Relaxed structures from a DFT study of the gas-phase reaction Si(CH3)3(N(CH3)2) + cyclo[OSiH2OSiH2OSiH2OSiH2] → Si(CH3)3(OSiH2OSiH2OSiH2OSiH2N(CH3)2); second reactant: a molecular model of a siloxane ring of four Si, surface modeled: silica

They can include metastable forms and fragments. Learned potentials proposed many of the starting structures.

A free molecule (5 C, 23 H, 1 N, 4 O and 5 Si atoms, singlet), relaxed in ωB97X-D3(BJ):
38
pbc="F F F"
C -2.419 -3.069 -0.173
H -2.553 -4.113 0.162
H -2.13 -3.089 -1.241
H -3.395 -2.564 -0.099
N -1.43 -2.385 0.639
C -0.127 -3.019 0.651
H -0.197 -4.047 1.053
H 0.306 -3.083 -0.365
H 0.573 -2.448 1.275
Si -1.76 -0.855 1.293
H -3.09 -0.886 1.96
H -0.683 -0.525 2.254
O -1.875 0.353 0.173
Si -2.61 1.787 -0.06
H -2.469 2.66 1.128
H -4.043 1.565 -0.376
O -1.89 2.529 -1.327
Si -1.185 2.009 -2.708
H -2.133 1.123 -3.432
H -0.831 3.2 -3.506
O 0.186 1.181 -2.398
Si 0.642 -0.297 -1.851
H 1.791 -0.724 -2.686
H -0.483 -1.248 -1.986
O 1.103 -0.224 -0.296
Si 2.015 0.848 0.586
C 2.687 -0.091 2.048
H 1.87 -0.472 2.68
H 3.296 -0.948 1.719
H 3.322 0.558 2.672
C 0.935 2.262 1.138
H 0.125 1.912 1.796
H 0.48 2.769 0.274
H 1.526 3.006 1.696
C 3.394 1.479 -0.501
H 2.989 2.005 -1.381
H 4.035 2.187 0.048
H 4.029 0.653 -0.86

The reactants' complex (5 C, 23 H, 1 N, 4 O and 5 Si atoms, singlet), relaxed in ωB97X-D3(BJ):
38
pbc="F F F"
C 0.295 -2.227 -1.686
H 1.277 -2.222 -1.195
H 0.436 -2.302 -2.779
H -0.254 -3.119 -1.348
N -0.454 -1.019 -1.308
C -1.837 -1.118 -1.794
H -2.365 -1.916 -1.246
H -2.37 -0.173 -1.617
H -1.88 -1.35 -2.871
Si 0.353 0.488 -1.882
C -0.18 1.947 -0.855
H 0.231 2.859 -1.319
H -1.274 2.057 -0.822
H 0.193 1.894 0.177
C 2.204 0.282 -1.876
H 2.533 -0.474 -2.605
H 2.656 1.243 -2.173
H 2.598 0.013 -0.887
C -0.178 0.774 -3.657
H -1.244 1.03 -3.746
H 0.401 1.615 -4.073
H 0.018 -0.105 -4.292
O -1.105 1.272 3.865
Si 0.414 1.856 3.946
H 0.353 3.328 3.837
H 1.04 1.433 5.223
O 1.324 1.302 2.704
Si 1.884 -0.13 2.139
H 1.979 -1.101 3.253
H 3.217 0.115 1.542
O 0.934 -0.681 0.932
Si -0.685 -1.05 0.937
H -1.038 -2.451 0.621
H -1.648 0.029 0.614
O -0.93 -1.098 2.619
Si -1.817 -0.191 3.625
H -1.916 -0.89 4.928
H -3.165 0.081 3.069
